Relaxed crystal structures

CsAlMo2O8 (P-3m1), relaxed in r2SCAN:
{"group": "P-3m1", "cell": {"a": 5.579, "c": 8.072}, "sites": [["Cs", "1b", 0, 0, 0.5], ["Al", "1a", 0, 0, 0], ["Mo", "2d", "1/3", "2/3", 0.2042], ["O", "2d", "1/3", "2/3", 0.4178], ["O", "6i", 0.1584, 0.8416, 0.1371]]}

AlMoReO8 (P3m1), relaxed in r2SCAN:
{"group": "P3m1", "cell": {"a": 5.524, "c": 6.141}, "sites": [["Al", "1a", 0, 0, 0], ["Mo", "1b", "1/3", "2/3", 0.2592], ["Re", "1c", "2/3", "1/3", 0.7111], ["O", "1b", "1/3", "2/3", 0.5391], ["O", "1c", "2/3", "1/3", 0.4347], ["O", "3d", 0.1599, 0.8401, 0.1586], ["O", "3d", 0.8381, 0.1619, 0.8037]]}

LiAlW2O8 (C2/c), relaxed in r2SCAN:
{"group": "C2/c", "cell": {"a": 9.085, "b": 11.274, "c": 4.845, "beta": 90.42}, "sites": [["Li", "4e", 0.5, 0.3446, 0.25], ["Al", "4e", 0, 0.3281, 0.25], ["W", "8f", 0.2514, 0.093, 0.2397], ["O", "8f", 0.3685, 0.0638, 0.9158], ["O", "8f", 0.3851, 0.1801, 0.4248], ["O", "8f", 0.3541, 0.5466, 0.9493], ["O", "8f", 0.3785, 0.699, 0.3886]]}

LiAlAs2O7 (C2), relaxed in r2SCAN:
{"group": "C2", "cell": {"a": 6.595, "b": 8.008, "c": 4.641, "beta": 104.27}, "sites": [["Li", "2b", 0, 0.68, 0.5], ["Al", "2b", 0, 0.3053, 0.5], ["As", "4c", 0.2142, 0.9627, 0.9059], ["O", "2a", 0, 0.8687, 0], ["O", "4c", 0.3944, 0.983, 0.2295], ["O", "4c", 0.1488, 0.15, 0.764], ["O", "4c", 0.2542, 0.8218, 0.6583]]}

AlWReO8 (P3m1), relaxed in r2SCAN:
{"group": "P3m1", "cell": {"a": 5.532, "c": 6.137}, "sites": [["Al", "1a", 0, 0, 0], ["W", "1b", "1/3", "2/3", 0.2591], ["Re", "1c", "2/3", "1/3", 0.7108], ["O", "1b", "1/3", "2/3", 0.5424], ["O", "1c", "2/3", "1/3", 0.4339], ["O", "3d", 0.1593, 0.8407, 0.1583], ["O", "3d", 0.8378, 0.1622, 0.8037]]}

Al2V2Re2O15 (R-3m), relaxed in r2SCAN:
{"group": "R-3m", "cell": {"a": 5.452, "c": 39.328}, "sites": [["Al", "6c", 0, 0, 0.4153], ["V", "6c", 0, 0, 0.0448], ["Re", "6c", 0, 0, 0.796], ["O", "3a", 0, 0, 0], ["O", "6c", 0, 0, 0.8394], ["O", "18h", 0.1674, 0.8326, 0.0593], ["O", "18h", 0.4934, 0.5066, 0.115]]}

Al2Nb2Re2O15 (R-3m), relaxed in r2SCAN:
{"group": "R-3m", "cell": {"a": 5.582, "c": 40.594}, "sites": [["Al", "6c", 0, 0, 0.4192], ["Nb", "6c", 0, 0, 0.0472], ["Re", "6c", 0, 0, 0.7975], ["O", "3a", 0, 0, 0], ["O", "6c", 0, 0, 0.8395], ["O", "18h", 0.1739, 0.8261, 0.0635], ["O", "18h", 0.4962, 0.5038, 0.1174]]}

Al2V2Re2O15 (R-3m), relaxed in LDA:
{"group": "R-3m", "cell": {"a": 5.404, "c": 38.52}, "sites": [["Al", "6c", 0, 0, 0.4165], ["V", "6c", 0, 0, 0.0454], ["Re", "6c", 0, 0, 0.7976], ["O", "3a", 0, 0, 0], ["O", "6c", 0, 0, 0.8419], ["O", "18h", 0.1677, 0.8323, 0.0602], ["O", "18h", 0.4922, 0.5078, 0.1164]]}

Al2V2Re2O15 (R32), relaxed in r2SCAN:
{"group": "R32", "cell": {"a": 5.315, "c": 40.119}, "sites": [["Al", "6c", 0, 0, 0.4134], ["V", "6c", 0, 0, 0.0439], ["Re", "6c", 0, 0, 0.2068], ["O", "3a", 0, 0, 0], ["O", "6c", 0, 0, 0.1643], ["O", "18f", 0.0003, 0.5747, 0.2752], ["O", "18f", 0.0149, 0.444, 0.1125]]}

Al2V2Re2O15 (R-3), relaxed in r2SCAN:
{"group": "R-3", "cell": {"a": 5.311, "c": 40.137}, "sites": [["Al", "6c", 0, 0, 0.4134], ["V", "6c", 0, 0, 0.0439], ["Re", "6c", 0, 0, 0.2068], ["O", "3a", 0, 0, 0], ["O", "6c", 0, 0, 0.1643], ["O", "18f", 0.2421, 0.3337, 0.0581], ["O", "18f", 0.0149, 0.4427, 0.1125]]}

AlWReO8 (P21/m), relaxed in r2SCAN:
{"group": "P2_1/m", "cell": {"a": 9.285, "b": 5.601, "c": 6.163, "beta": 96.32}, "sites": [["Al", "2e", 0.7543, 0.75, 1.0201], ["W", "2e", 0.1093, 0.75, 0.267], ["Re", "2e", 0.3975, 0.75, 0.7096], ["O", "2e", 0.9174, 0.75, 0.2206], ["O", "4f", 0.1755, 0.0102, 0.1459], ["O", "2e", 0.1585, 0.75, 0.5517], ["O", "2e", 0.5756, 0.75, 0.8322], ["O", "4f", 0.3338, 0.017, 0.8092], ["O", "2e", 0.4204, 0.75, 0.4378]]}

AlWReO8 (Cm), relaxed in r2SCAN:
{"group": "Cm", "cell": {"a": 9.264, "b": 5.618, "c": 6.004, "beta": 96.3}, "sites": [["Al", "2a", 0, 0, 0], ["W", "2a", 0.3526, 0, 0.2723], ["Re", "2a", 0.6422, 0, 0.7024], ["O", "2a", 0.1616, 0, 0.2071], ["O", "4b", 0.417, 0.2602, 0.1488], ["O", "2a", 0.3941, 0, 0.5678], ["O", "2a", 0.8275, 0, 0.7897], ["O", "4b", 0.5864, 0.2667, 0.8166], ["O", "2a", 0.6451, 0, 0.4175]]}
